Relaxed structures from a DFT study of the Frank partial of vacancy type in Ge (Fd-3m)

They can include metastable forms and reference structures, such as a clean host or a free molecule. Learned potentials proposed many of the starting structures, and made any amorphous part.

A clean dipole's atoms and cell (Ge308), relaxed in r2SCAN:
308
Lattice="22.2186 -20.9605 -2.3959 19.852 20.9605 1.722 0 0 8.0304" pbc="T T T"
Ge 37.9 -2.909 -0.661
Ge 33.28 -7.362 -0.589
Ge 35.555 -6.312 -0.624
Ge 35.566 -3.811 -0.649
Ge 30.895 -3.294 -0.647
Ge 31.042 -11.071 -0.471
Ge 28.697 -7.111 -0.456
Ge 19.277 -18.058 -0.355
Ge 21.648 -17.269 -0.363
Ge 21.675 -14.815 -0.358
Ge 24.029 -13.988 -0.379
Ge 24.056 -11.532 -0.385
Ge 26.382 -10.619 -0.415
Ge 19.323 -8.388 -0.357
Ge 26.409 -8.156 -0.416
Ge 21.658 -7.624 -0.378
Ge 21.644 -5.216 -0.376
Ge 14.669 -4.766 -0.354
Ge 28.721 -4.629 -0.441
Ge 17.072 -4.35 -0.37
Ge 23.938 -4.4 -0.384
Ge 19.41 -1.187 -0.389
Ge 16.917 -13.929 -0.318
Ge 16.931 -11.463 -0.312
Ge 19.311 -10.809 -0.348
Ge 14.65 -7.203 -0.312
Ge 23.755 -2.02 -0.312
Ge 12.289 -10.168 -0.206
Ge 12.261 -7.677 -0.174
Ge 25.954 -1.171 -0.221
Ge 7.683 -6.324 -0.086
Ge 25.944 1.198 -0.134
Ge 7.717 -3.798 -0.043
Ge 10.093 -3.025 -0.048
Ge 2.941 -0.4 0.046
Ge 28.324 1.458 0.01
Ge 7.622 0.457 0.14
Ge 9.957 -0.359 0.28
Ge 32.12 0.374 1.082
Ge 34.454 -0.442 1.222
Ge 41.475 -0.396 1.343
Ge 39.136 0.414 1.316
Ge 32.085 -6.602 1.42
Ge 32.101 -4.06 1.367
Ge 34.38 -2.987 1.355
Ge 13.753 -1.444 1.351
Ge 31.984 3.039 1.409
Ge 34.36 3.813 1.405
Ge 34.394 6.338 1.448
Ge 29.851 -10.326 1.543
Ge 29.886 -7.831 1.538
Ge 16.133 -1.183 1.496
Ge 29.816 7.691 1.535
Ge 22.846 -18.069 1.642
Ge 25.203 -17.232 1.634
Ge 25.223 -14.765 1.625
Ge 27.549 -13.854 1.6
Ge 27.574 -11.372 1.587
Ge 22.856 -10.778 1.627
Ge 22.871 -8.342 1.625
Ge 25.195 -7.455 1.599
Ge 18.193 -5.167 1.639
Ge 25.188 -5.024 1.614
Ge 20.505 -4.41 1.635
Ge 27.475 -4.035 1.592
Ge 20.471 -2.003 1.628
Ge 16.122 1.185 1.582
Ge 29.788 10.182 1.567
Ge 18.104 -14.765 1.681
Ge 20.48 -14.028 1.655
Ge 20.505 -11.586 1.654
Ge 15.792 -10.558 1.705
Ge 15.789 -8.111 1.69
Ge 18.176 -7.567 1.653
Ge 13.543 -3.841 1.652
Ge 22.705 -1.199 1.692
Ge 22.667 1.201 1.75
Ge 18.322 2.035 1.673
Ge 18.139 4.415 1.745
Ge 25.005 4.365 1.731
Ge 27.408 4.78 1.716
Ge 20.433 5.23 1.737
Ge 27.427 7.217 1.673
Ge 20.419 7.639 1.74
Ge 22.754 8.402 1.719
Ge 22.766 10.823 1.709
Ge 18.021 11.546 1.747
Ge 25.146 11.477 1.673
Ge 25.16 13.944 1.68
Ge 18.048 14.002 1.741
Ge 20.402 14.83 1.719
Ge 20.429 17.283 1.725
Ge 22.801 18.072 1.716
Ge 13.419 -11.14 1.783
Ge 27.217 -1.647 1.791
Ge 13.356 4.644 1.802
Ge 13.38 7.125 1.817
Ge 15.668 8.171 1.777
Ge 15.695 10.634 1.777
Ge 11.035 11.086 1.833
Ge 8.787 -7.314 1.904
Ge 11.137 -6.678 1.861
Ge 11.137 -4.151 1.912
Ge 24.902 1.994 1.852
Ge 4.148 -3.713 1.995
Ge 6.518 -2.93 1.983
Ge 4.177 2.924 2.023
Ge 11.182 3.309 2.008
Ge 6.511 3.825 2.011
Ge 6.522 6.326 1.986
Ge 8.796 7.377 1.951
Ge 6.458 -0.408 2.12
Ge 28.914 0.133 2.082
Ge 4.128 0.425 2.067
Ge 11.026 0.729 2.35
Ge 31.051 -0.714 3.027
Ge 37.949 -0.411 3.31
Ge 13.163 -0.118 3.294
Ge 35.619 0.423 3.257
Ge 33.28 -7.362 3.426
Ge 35.555 -6.312 3.391
Ge 35.566 -3.811 3.366
Ge 30.895 -3.294 3.368
Ge 37.9 -2.909 3.354
Ge 35.56 2.944 3.394
Ge 37.929 3.727 3.382
Ge 31.042 -11.071 3.544
Ge 17.175 -1.979 3.525
Ge 30.94 4.165 3.464
Ge 30.94 6.692 3.516
Ge 33.291 7.329 3.473
Ge 24.029 -13.988 3.636
Ge 24.056 -11.532 3.63
Ge 26.382 -10.619 3.6
Ge 26.409 -8.156 3.599
Ge 21.658 -7.624 3.637
Ge 28.697 -7.111 3.56
Ge 21.644 -5.216 3.639
Ge 28.721 -4.629 3.575
Ge 17.072 -4.35 3.645
Ge 23.938 -4.4 3.631
Ge 19.41 -1.187 3.627
Ge 14.86 1.661 3.586
Ge 28.658 11.154 3.594
Ge 19.277 -18.058 3.66
Ge 21.648 -17.269 3.652
Ge 21.675 -14.815 3.657
Ge 16.917 -13.929 3.697
Ge 16.931 -11.463 3.704
Ge 19.311 -10.809 3.667
Ge 19.323 -8.388 3.658
Ge 14.65 -7.203 3.704
Ge 14.669 -4.766 3.661
Ge 23.755 -2.02 3.704
Ge 19.372 1.214 3.685
Ge 21.606 2.018 3.748
Ge 28.534 3.855 3.725
Ge 21.572 4.425 3.741
Ge 23.884 5.181 3.738
Ge 23.901 7.581 3.723
Ge 26.288 8.125 3.687
Ge 26.285 10.573 3.672
Ge 19.221 10.793 3.749
Ge 21.572 11.6 3.722
Ge 21.597 14.042 3.722
Ge 23.973 14.78 3.696
Ge 16.874 17.247 3.743
Ge 19.231 18.083 3.735
Ge 12.289 -10.168 3.81
Ge 12.261 -7.677 3.842
Ge 25.954 -1.171 3.794
Ge 14.602 4.05 3.785
Ge 16.889 5.039 3.763
Ge 16.882 7.47 3.777
Ge 12.191 7.846 3.838
Ge 19.206 8.357 3.752
Ge 12.225 10.341 3.833
Ge 14.503 11.387 3.79
Ge 14.528 13.869 3.777
Ge 16.854 14.78 3.751
Ge 7.684 -6.324 3.929
Ge 25.944 1.198 3.881
Ge 7.717 -3.798 3.972
Ge 10.093 -3.025 3.967
Ge 0.602 0.411 4.034
Ge 28.324 1.458 4.026
Ge 7.696 3.002 4.022
Ge 9.976 4.075 4.01
Ge 9.992 6.616 3.957
Ge 2.941 -0.4 4.061
Ge 7.623 0.457 4.155
Ge 9.957 -0.359 4.295
Ge 32.12 0.374 5.097
Ge 34.454 -0.442 5.237
Ge 39.136 0.414 5.331
Ge 32.085 -6.602 5.435
Ge 32.101 -4.06 5.382
Ge 34.38 -2.987 5.37
Ge 13.753 -1.444 5.366
Ge 41.475 -0.396 5.358
Ge 31.984 3.039 5.425
Ge 34.36 3.813 5.42
Ge 16.133 -1.183 5.511
Ge 34.394 6.338 5.463
Ge 25.203 -17.232 5.649
Ge 25.223 -14.765 5.641
Ge 27.549 -13.854 5.615
Ge 27.574 -11.372 5.602
Ge 22.856 -10.778 5.643
Ge 29.852 -10.326 5.559
Ge 22.871 -8.342 5.64
Ge 29.886 -7.831 5.554
Ge 25.195 -7.456 5.615
Ge 25.188 -5.024 5.629
Ge 27.475 -4.035 5.607
Ge 20.471 -2.003 5.643
Ge 16.122 1.185 5.597
Ge 29.816 7.692 5.55
Ge 29.788 10.183 5.582
Ge 22.846 -18.069 5.657
Ge 18.104 -14.765 5.696
Ge 20.48 -14.028 5.67
Ge 20.505 -11.586 5.67
Ge 15.792 -10.558 5.72
Ge 15.789 -8.111 5.705
Ge 18.176 -7.567 5.669
Ge 18.193 -5.167 5.654
Ge 20.505 -4.41 5.65
Ge 13.543 -3.841 5.667
Ge 22.705 -1.199 5.707
Ge 18.322 2.035 5.688
Ge 25.005 4.365 5.746
Ge 27.408 4.78 5.731
Ge 27.427 7.217 5.688
Ge 22.754 8.402 5.734
Ge 22.766 10.823 5.724
Ge 25.146 11.477 5.688
Ge 25.16 13.944 5.695
Ge 20.402 14.83 5.734
Ge 20.429 17.283 5.74
Ge 22.801 18.072 5.732
Ge 13.419 -11.14 5.798
Ge 27.217 -1.647 5.806
Ge 22.666 1.202 5.765
Ge 18.139 4.415 5.76
Ge 13.356 4.644 5.817
Ge 20.433 5.23 5.752
Ge 13.38 7.125 5.832
Ge 20.419 7.639 5.755
Ge 15.668 8.171 5.792
Ge 15.695 10.634 5.792
Ge 11.035 11.086 5.848
Ge 18.021 11.546 5.762
Ge 18.048 14.002 5.756
Ge 8.787 -7.314 5.919
Ge 11.137 -6.678 5.876
Ge 11.137 -4.151 5.927
Ge 24.902 1.994 5.867
Ge 4.148 -3.713 6.01
Ge 6.518 -2.93 5.998
Ge 4.177 2.924 6.038
Ge 11.182 3.309 6.023
Ge 6.511 3.825 6.026
Ge 6.522 6.326 6.001
Ge 8.796 7.377 5.966
Ge 6.458 -0.408 6.135
Ge 28.914 0.133 6.097
Ge 4.128 0.425 6.082
Ge 11.026 0.729 6.366
Ge 31.051 -0.714 7.042
Ge 37.949 -0.411 7.325
Ge 13.163 -0.118 7.31
Ge 35.619 0.423 7.272
Ge 35.56 2.944 7.409
Ge 37.929 3.727 7.397
Ge 17.175 -1.979 7.54
Ge 30.94 4.165 7.479
Ge 30.94 6.692 7.531
Ge 33.291 7.329 7.488
Ge 14.86 1.661 7.601
Ge 28.658 11.154 7.609
Ge 19.372 1.214 7.7
Ge 28.534 3.855 7.74
Ge 23.901 7.581 7.738
Ge 26.288 8.125 7.702
Ge 26.285 10.573 7.687
Ge 21.572 11.6 7.737
Ge 21.597 14.042 7.737
Ge 23.973 14.78 7.711
Ge 21.606 2.018 7.764
Ge 14.602 4.05 7.8
Ge 21.572 4.425 7.757
Ge 16.889 5.039 7.778
Ge 23.884 5.182 7.753
Ge 16.882 7.47 7.792
Ge 19.206 8.357 7.767
Ge 12.225 10.341 7.848
Ge 19.221 10.793 7.765
Ge 14.503 11.387 7.805
Ge 14.528 13.869 7.792
Ge 16.854 14.78 7.767
Ge 16.874 17.247 7.758
Ge 19.231 18.083 7.75
Ge 12.191 7.846 7.853
Ge 0.602 0.411 8.049
Ge 7.696 3.002 8.037
Ge 9.976 4.075 8.025
Ge 9.992 6.616 7.972

A clean dipole's atoms and cell (Ge308), relaxed in r2SCAN:
308
Lattice="21.438 -21.2384 -2.0104 20.2644 21.2384 2.0055 0 0 8.0304" pbc="T T T"
Ge 10.315 -3.538 -0.068
Ge 19.229 -18.283 -0.007
Ge 21.616 -17.523 -0.006
Ge 21.694 -15.056 -0.005
Ge 24.055 -14.267 -0.005
Ge 17.055 -14.013 -0.002
Ge 24.097 -11.802 -0.004
Ge 17.086 -11.553 -0.004
Ge 19.442 -10.901 -0.005
Ge 26.427 -10.938 -0.004
Ge 12.482 -10.338 0.008
Ge 19.462 -8.46 -0.006
Ge 26.455 -8.476 -0.003
Ge 12.495 -7.88 0.019
Ge 21.79 -7.734 -0.005
Ge 28.735 -7.464 -0.004
Ge 33.298 -7.453 -0.005
Ge 14.858 -7.296 0.001
Ge 7.899 -6.596 -0.003
Ge 35.523 -6.259 -0.005
Ge 21.765 -5.298 -0.004
Ge 28.656 -5.034 -0.003
Ge 14.885 -4.85 -0.004
Ge 24.058 -4.539 -0.005
Ge 17.253 -4.313 0.001
Ge 7.955 -4.122 -0.014
Ge 35.531 -3.713 -0.005
Ge 30.605 -3.436 -0.003
Ge 3.371 -2.971 0.002
Ge 37.915 -2.858 -0.005
Ge 24.109 -2.118 -0.008
Ge 17.327 -1.903 0.021
Ge 26.391 -1.333 -0.007
Ge 19.64 -1.164 0.009
Ge 3.555 -0.473 0.016
Ge 38.017 -0.342 -0.007
Ge 22.794 -18.358 2.001
Ge 18.08 -17.419 2.005
Ge 25.237 -15.079 2
Ge 18.164 -14.937 2.004
Ge 20.529 -14.227 2.005
Ge 27.579 -14.2 2
Ge 20.57 -11.771 2.004
Ge 27.619 -11.701 2.001
Ge 13.609 -11.269 2.005
Ge 22.911 -11.019 2.004
Ge 15.964 -10.648 2.004
Ge 29.874 -10.595 2.002
Ge 22.921 -8.578 2.005
Ge 15.984 -8.198 2.004
Ge 29.945 -8.112 2.002
Ge 25.233 -7.783 2.004
Ge 18.344 -7.598 2.004
Ge 9.013 -7.529 2.006
Ge 11.363 -6.9 2.005
Ge 32.096 -6.76 2.003
Ge 25.149 -5.37 2.004
Ge 18.357 -5.172 2.004
Ge 27.389 -4.511 2.006
Ge 11.393 -4.413 2.005
Ge 20.668 -4.448 2.004
Ge 32.064 -4.197 2.003
Ge 13.774 -3.944 2.005
Ge 4.537 -3.83 2.008
Ge 6.928 -3.122 2.007
Ge 34.314 -2.903 2.015
Ge 27.455 -2.127 2.006
Ge 20.743 -2.02 2.003
Ge 29.863 -1.849 2.009
Ge 13.756 -1.498 2.005
Ge 23.041 -1.271 2.002
Ge 16.178 -1.055 2.005
Ge 7.209 -0.586 2.007
Ge 4.847 0.326 2.009
Ge 39.309 0.458 1.985
Ge 23.223 1.148 1.991
Ge 16.473 1.317 2.007
Ge 25.536 1.887 1.98
Ge 18.755 2.102 2.009
Ge 4.949 2.843 2.006
Ge 12.26 3.42 2.004
Ge 7.333 3.697 2.006
Ge 34.908 4.106 2.015
Ge 25.611 4.298 1.999
Ge 18.805 4.523 2.005
Ge 27.978 4.834 2.004
Ge 14.208 5.018 2.004
Ge 21.099 5.282 2.005
Ge 7.341 6.243 2.006
Ge 34.965 6.58 2.004
Ge 28.006 7.281 1.999
Ge 9.567 7.436 2.006
Ge 14.129 7.449 2.005
Ge 21.074 7.718 2.006
Ge 30.368 7.865 1.982
Ge 23.402 8.444 2.007
Ge 16.409 8.461 2.004
Ge 9.63 9.952 2.006
Ge 30.381 10.323 1.993
Ge 16.437 10.922 2.005
Ge 23.422 10.885 2.006
Ge 11.797 11.27 2.006
Ge 25.778 11.537 2.005
Ge 18.767 11.786 2.005
Ge 25.809 13.997 2.003
Ge 18.808 14.251 2.006
Ge 21.169 15.041 2.006
Ge 21.248 17.507 2.008
Ge 34.467 -0.27 2.058
Ge 30.146 0.576 2.067
Ge 32.548 3.522 2.069
Ge 32.453 1.123 2.719
Ge 19.232 -18.284 4.014
Ge 21.62 -17.526 4.013
Ge 21.697 -15.059 4.012
Ge 24.059 -14.272 4.011
Ge 17.054 -14.013 4.009
Ge 24.098 -11.806 4.011
Ge 17.085 -11.552 4.012
Ge 19.441 -10.901 4.013
Ge 26.428 -10.942 4.01
Ge 12.482 -10.338 4.002
Ge 19.461 -8.461 4.014
Ge 26.455 -8.48 4.011
Ge 12.495 -7.88 3.992
Ge 21.788 -7.734 4.013
Ge 28.735 -7.47 4.01
Ge 33.3 -7.454 4.01
Ge 14.858 -7.296 4.007
Ge 7.899 -6.596 4.015
Ge 35.53 -6.268 4.011
Ge 21.762 -5.3 4.013
Ge 28.655 -5.042 4.012
Ge 14.886 -4.849 4.013
Ge 24.054 -4.541 4.012
Ge 17.254 -4.313 4.007
Ge 7.956 -4.122 4.027
Ge 35.546 -3.73 4.011
Ge 30.601 -3.446 4.011
Ge 3.367 -2.969 4.012
Ge 37.935 -2.87 4.011
Ge 24.104 -2.121 4.015
Ge 17.329 -1.902 3.988
Ge 26.381 -1.33 4.014
Ge 19.644 -1.164 3.998
Ge 3.539 -0.47 3.996
Ge 38.129 -0.364 4.013
Ge 1.191 0.39 4.002
Ge 35.822 0.522 4.014
Ge 26.569 1.054 4.012
Ge 19.843 1.255 4.012
Ge 28.943 1.493 4.01
Ge 12.995 1.833 4.018
Ge 22.15 2.001 4.011
Ge 15.402 2.112 4.013
Ge 8.552 2.887 4.026
Ge 35.974 3.083 4.01
Ge 3.745 3.678 4.008
Ge 29.086 3.936 4.012
Ge 10.801 4.182 4.013
Ge 22.2 4.431 4.011
Ge 15.474 4.495 4.014
Ge 31.435 4.559 4.01
Ge 24.514 5.149 4.011
Ge 17.714 5.356 4.013
Ge 10.769 6.745 4.015
Ge 31.468 6.992 4.011
Ge 33.848 7.513 4.01
Ge 24.529 7.578 4.012
Ge 17.63 7.769 4.012
Ge 12.92 8.096 4.012
Ge 26.89 8.183 4.012
Ge 19.941 8.565 4.012
Ge 12.99 10.578 4.013
Ge 26.905 10.635 4.012
Ge 19.953 11.005 4.013
Ge 29.266 11.24 4.011
Ge 15.245 11.684 4.012
Ge 22.294 11.759 4.013
Ge 15.283 14.183 4.011
Ge 22.339 14.215 4.013
Ge 24.707 14.925 4.013
Ge 17.624 15.062 4.01
Ge 17.676 17.542 4.008
Ge 20.062 18.341 4.01
Ge 20.209 20.832 3.999
Ge 10.316 -3.538 4.079
Ge 12.718 -0.592 4.076
Ge 8.401 0.254 4.067
Ge 10.412 -1.139 4.728
Ge 32.451 1.124 5.303
Ge 22.801 -18.357 6.021
Ge 18.062 -17.424 6.018
Ge 25.239 -15.078 6.021
Ge 18.156 -14.941 6.018
Ge 20.524 -14.231 6.018
Ge 27.58 -14.199 6.021
Ge 20.57 -11.775 6.019
Ge 27.619 -11.7 6.02
Ge 13.597 -11.255 6.02
Ge 22.911 -11.021 6.018
Ge 15.959 -10.651 6.019
Ge 29.874 -10.595 6.019
Ge 22.923 -8.58 6.019
Ge 15.973 -8.199 6.019
Ge 29.944 -8.112 6.019
Ge 25.234 -7.784 6.018
Ge 18.335 -7.594 6.02
Ge 9.016 -7.528 6.021
Ge 11.396 -7.007 6.02
Ge 32.095 -6.761 6.017
Ge 25.15 -5.371 6.018
Ge 18.35 -5.165 6.02
Ge 11.428 -4.574 6.021
Ge 27.39 -4.511 6.018
Ge 20.663 -4.447 6.02
Ge 32.063 -4.198 6.019
Ge 13.778 -3.951 6.02
Ge 4.519 -3.835 6.021
Ge 6.89 -3.099 6.021
Ge 34.312 -2.903 6.006
Ge 27.462 -2.127 6.017
Ge 20.713 -2.017 6.02
Ge 29.869 -1.848 6.012
Ge 13.921 -1.508 6.02
Ge 23.02 -1.271 6.02
Ge 16.295 -1.069 6.019
Ge 7.042 -0.537 6.018
Ge 34.463 -0.27 5.964
Ge 4.734 0.348 6.019
Ge 39.325 0.455 6.036
Ge 30.145 0.577 5.954
Ge 23.22 1.148 6.033
Ge 16.483 1.315 6.017
Ge 25.535 1.886 6.043
Ge 18.759 2.106 6.016
Ge 4.929 2.855 6.02
Ge 12.263 3.431 6.021
Ge 32.548 3.523 5.952
Ge 7.318 3.714 6.02
Ge 34.907 4.107 6.005
Ge 25.609 4.297 6.024
Ge 18.81 4.525 6.019
Ge 27.977 4.834 6.019
Ge 14.209 5.026 6.02
Ge 21.102 5.284 6.018
Ge 7.333 6.253 6.021
Ge 34.964 6.58 6.016
Ge 28.006 7.28 6.024
Ge 9.563 7.439 6.021
Ge 14.13 7.454 6.021
Ge 21.076 7.719 6.018
Ge 30.368 7.864 6.039
Ge 23.403 8.445 6.017
Ge 16.41 8.464 6.02
Ge 9.628 9.954 6.021
Ge 30.381 10.322 6.029
Ge 16.436 10.926 6.021
Ge 23.423 10.885 6.019
Ge 11.797 11.269 6.021
Ge 25.778 11.537 6.02
Ge 18.766 11.79 6.02
Ge 25.81 13.997 6.022
Ge 18.805 14.256 6.02
Ge 21.167 15.043 6.019
Ge 21.244 17.511 6.019
Ge 10.411 -1.138 7.313
Ge 12.718 -0.591 7.964
Ge 8.397 0.254 7.973
Ge 1.217 0.391 8.043
Ge 35.655 0.57 8.025
Ge 26.685 1.039 8.027
Ge 19.823 1.255 8.029
Ge 29.108 1.482 8.026
Ge 12.999 1.833 8.024
Ge 22.121 2.004 8.028
Ge 15.408 2.111 8.026
Ge 8.55 2.887 8.016
Ge 35.935 3.107 8.025
Ge 3.75 3.68 8.033
Ge 29.09 3.928 8.027
Ge 10.8 4.181 8.027
Ge 22.195 4.432 8.028
Ge 31.47 4.398 8.026
Ge 15.475 4.495 8.026
Ge 24.507 5.156 8.027
Ge 17.715 5.354 8.027
Ge 10.769 6.744 8.027
Ge 31.5 6.885 8.026
Ge 33.851 7.514 8.025
Ge 24.52 7.583 8.027
Ge 17.631 7.767 8.027
Ge 12.919 8.096 8.028
Ge 26.88 8.183 8.027
Ge 19.943 8.562 8.027
Ge 12.99 10.579 8.029
Ge 26.9 10.632 8.027
Ge 19.953 11.002 8.027
Ge 29.255 11.254 8.026
Ge 15.245 11.685 8.03
Ge 22.294 11.755 8.027
Ge 15.285 14.184 8.031
Ge 22.334 14.211 8.027
Ge 24.699 14.921 8.027
Ge 17.626 15.064 8.031
Ge 17.68 17.545 8.034
Ge 20.07 18.342 8.031
Ge 20.235 20.833 8.04
